Relaxed structures from a DFT study of O on N's site next to a vacancy of N in Si2N2O (Cmc21)

They can include metastable forms, forms that only their symmetry keeps from distorting, and reference structures, such as a clean host or a free molecule. Many lattices were held, and may come from another functional. Learned potentials proposed many of the starting structures, and made any amorphous part.

A supercell with the defect (62 N, 33 O and 64 Si atoms, charge -1, net moment 1 μB), relaxed in HSE06:
159
Lattice="4.4423 8.2515 -9.7118 -4.4423 -8.2515 -9.7118 -13.327 -2.7505 0" pbc="T T T"
N -1.928 -0.709 -18.66
Si -11.699 -3.579 -16.989
Si -10.445 -0.814 -17.007
Si -1.521 -0.832 -16.999
Si -7.293 -0.813 -16.948
O -13.275 -3.881 -16.761
O -8.877 -1.119 -16.754
N -2.402 -2.086 -16.261
N -11.337 -2.07 -16.242
N -6.376 -2.032 -16.155
N -6.956 0.728 -16.238
N -1.92 0.666 -16.219
Si -10.373 -4.672 -14.554
Si -11.71 -1.925 -14.572
Si -2.8 -1.836 -14.613
Si -10.471 0.839 -14.576
Si -1.516 0.843 -14.552
Si -7.338 0.912 -14.571
Si -5.831 -1.744 -14.495
O -4.281 -1.19 -14.541
Si -7.159 -4.668 -14.385
O -8.916 1.241 -14.352
O -8.811 -4.364 -14.289
O 0.053 1.196 -14.342
N -2.512 -3.37 -13.86
N -10.819 -6.185 -13.814
N -11.351 -3.437 -13.814
N -10.796 -0.678 -13.822
N -1.817 -0.676 -13.808
N -6.925 -0.554 -13.818
N -6.406 2.138 -13.808
N -2.458 2.077 -13.796
Si -6.047 -3.264 -12.851
O -4.595 -3.87 -12.211
Si -3.001 -3.559 -12.215
Si -7.301 -0.791 -12.157
Si -7.346 -6.432 -12.101
Si -10.47 -6.349 -12.138
Si -11.742 -3.586 -12.144
Si -10.45 -0.822 -12.146
Si -1.557 -0.843 -12.125
Si -6.012 1.945 -12.144
Si -2.857 1.924 -12.125
Si -1.597 4.684 -12.113
Si 1.551 4.662 -12.133
O -8.92 -6.734 -11.866
O -8.882 -1.088 -11.901
O -4.436 1.612 -11.925
O -0.023 4.38 -11.868
O -13.311 -3.913 -11.848
N -6.42 -2.067 -11.455
N -11.408 -7.572 -11.376
N -15.403 -7.547 -11.402
N -10.819 -4.83 -11.39
N -11.37 -2.073 -11.394
N -2.551 -2.07 -11.413
N -10.858 0.671 -11.383
N -6.941 0.723 -11.381
N -1.948 0.671 -11.372
N -6.355 3.457 -11.38
N 1.958 6.156 -11.375
O -7.032 -5.048 -11.258
N -2.487 3.426 -11.347
Si -6.052 -1.971 -9.803
Si -16.19 -10.176 -9.709
Si -6.007 -7.454 -9.692
Si -14.943 -7.408 -9.743
Si -11.777 -7.426 -9.702
Si -10.464 -4.681 -9.716
Si -7.324 -4.739 -9.686
Si -11.752 -1.925 -9.723
Si -2.907 -1.924 -9.731
Si -10.46 0.823 -9.717
Si -7.308 0.82 -9.712
Si -1.582 0.823 -9.696
Si -5.996 3.574 -9.704
Si -2.845 3.581 -9.66
Si -1.591 6.327 -9.672
Si 1.57 6.316 -9.707
O -13.36 -7.104 -9.524
O -4.437 -7.121 -9.454
O -8.889 -4.384 -9.468
O -4.48 -1.646 -9.491
O -8.888 1.142 -9.472
O 0 1.125 -9.474
O -0.004 6.651 -9.489
O -4.427 3.882 -9.445
N -15.28 -8.919 -8.967
N -10.855 -6.176 -8.952
N -6.408 -3.47 -8.987
N -11.372 -3.429 -8.963
N -2.51 -3.421 -8.963
N -10.834 -0.685 -8.963
N -6.94 -0.704 -8.979
N -1.977 -0.689 -8.958
N -6.905 4.828 -8.954
N 1.937 4.807 -8.962
N -11.378 -8.916 -8.923
N -6.926 -6.224 -8.915
N -6.393 2.07 -8.947
N -2.473 2.07 -8.919
N -1.956 4.835 -8.88
Si -7.301 -6.352 -7.251
Si -10.457 -6.311 -7.282
Si -11.76 -3.569 -7.293
Si -6.027 -3.584 -7.308
Si -2.881 -3.578 -7.294
Si -10.457 -0.827 -7.291
Si -7.309 -0.835 -7.306
Si -1.588 -0.836 -7.284
Si -5.997 1.916 -7.278
Si 1.585 4.679 -7.285
Si -2.857 1.938 -7.233
Si -1.58 4.69 -7.173
O -13.333 -3.905 -7.069
O -4.454 -3.898 -7.063
O -8.885 -1.154 -7.053
O -8.885 -6.641 -7.036
O -4.433 1.574 -7.046
O 0.017 4.398 -7.024
N -15.29 -7.57 -6.536
N -10.818 -4.792 -6.533
N -6.922 -4.831 -6.519
N -11.393 -2.059 -6.536
N -6.405 -2.084 -6.532
N -2.501 -2.083 -6.524
N -10.823 0.68 -6.542
N -6.936 0.673 -6.532
N -1.955 0.656 -6.507
N -6.341 3.43 -6.518
N -2.478 3.415 -6.452
Si -10.442 -4.633 -4.861
Si -11.767 -1.899 -4.863
Si -6.03 -1.92 -4.857
Si -2.886 -1.941 -4.853
Si -7.315 0.833 -4.859
Si -10.472 0.867 -4.871
Si -7.291 -4.674 -4.848
Si -1.588 0.783 -4.831
O -8.863 -4.345 -4.62
O -4.456 -1.588 -4.626
O -0.014 1.122 -4.609
O -8.891 1.163 -4.62
N -2.549 -3.457 -4.101
N -11.351 -3.389 -4.098
N -6.392 -3.422 -4.081
N -6.958 -0.682 -4.093
N -1.925 -0.741 -4.09
N -10.87 -0.637 -4.112
N -2.539 1.955 -4.043
Si -11.734 -3.569 -2.429
Si -1.551 -0.872 -2.419
Si -10.516 -0.79 -2.438
Si -7.347 -0.823 -2.418
O -13.301 -3.928 -2.192
O -8.936 -1.089 -2.192
N -11.398 -2.056 -1.674
N -6.445 -2.072 -1.636
N -1.941 0.62 -1.642
